Relaxed surfaces of HfTi2O (Cmmm)

Miller indices refer to the conventional cell with roughly a = 4.7 Å, b = 8.3 Å, c = 3.0 Å. A slab's termination, or an adsorbate's site, needn't be the most stable one. Unless it was free, the lattice is the bulk crystal's, which may come from another functional.

A (021) slab with O2 beyond the crystal's formula (Hf8O10Ti16), relaxed in r2SCAN:
34
Lattice="5.6352 0 0 1.8347 8.4394 0 0 0 27.1915" pbc="T T F"
O 4.712 6.353 8.821
Ti 3.048 6.432 9.628
O 3.064 1.357 9.845
Ti 4.912 2.221 9.779
O 1.31 5.527 9.873
Hf 5.806 7.709 9.909
Hf 2.101 3.464 10.003
Ti 5.026 4.834 10.292
Ti 1.229 0.591 10.417
Ti 3.32 1.48 12.03
Ti 1.442 5.737 11.981
O 1.455 0.647 12.448
Hf 6.184 2.793 12.375
O 5.216 4.887 12.371
Hf 4.279 6.999 12.371
Ti 3.354 4.033 12.701
Ti 7.055 8.251 12.758
Ti 5.497 5.015 14.434
Ti 1.728 0.793 14.49
O 3.627 4.179 14.744
Hf 4.533 2.034 14.817
Hf 2.638 6.267 14.821
O 7.337 8.379 14.82
Ti 1.763 3.346 15.162
Ti 5.475 7.529 15.211
Ti 3.853 4.235 16.774
Ti 1.891 8.432 16.899
Hf 2.981 1.362 17.188
O 2.018 3.469 17.346
Hf 6.746 5.556 17.283
O 5.607 7.738 17.319
Ti 5.805 2.605 17.413
Ti 3.869 6.834 17.564
O 2.205 6.913 18.371

A (021) slab with Hf2Ti4 beyond the crystal's formula (Hf10O8Ti20), relaxed in r2SCAN:
38
Lattice="4.6278 0 0 0 10.2765 0 0 0 25.5086" pbc="T T F"
Ti 0 3.639 7.628
Ti 2.314 8.808 7.679
O 0 1.632 7.777
Hf 2.314 1.594 7.907
Hf 0 6.76 7.946
Ti 2.314 4.688 8.316
Ti 0 9.917 8.285
Ti 0 1.926 9.947
Ti 2.314 7.02 9.923
Hf 0 5.02 10.291
O 0 10.147 10.329
Hf 2.314 10.172 10.311
O 2.314 4.978 10.351
Ti 2.314 2.931 10.691
Ti 0 8.105 10.689
Ti 0 0.147 12.384
Ti 2.314 5.282 12.392
Hf 0 3.237 12.754
O 2.314 3.237 12.754
O 0 8.376 12.754
Hf 2.314 8.376 12.754
Ti 2.314 1.193 13.117
Ti 0 6.327 13.125
Ti 2.314 3.544 14.818
Ti 0 8.646 14.819
Hf 0 1.455 15.218
O 2.314 1.496 15.158
O 0 6.605 15.179
Hf 2.314 6.579 15.198
Ti 0 4.549 15.562
Ti 2.314 9.731 15.586
Ti 2.314 1.787 17.192
Ti 0 6.834 17.224
Hf 2.314 4.881 17.601
Hf 0 9.991 17.563
O 0 4.842 17.732
Ti 2.314 7.943 17.83
Ti 0 2.835 17.881
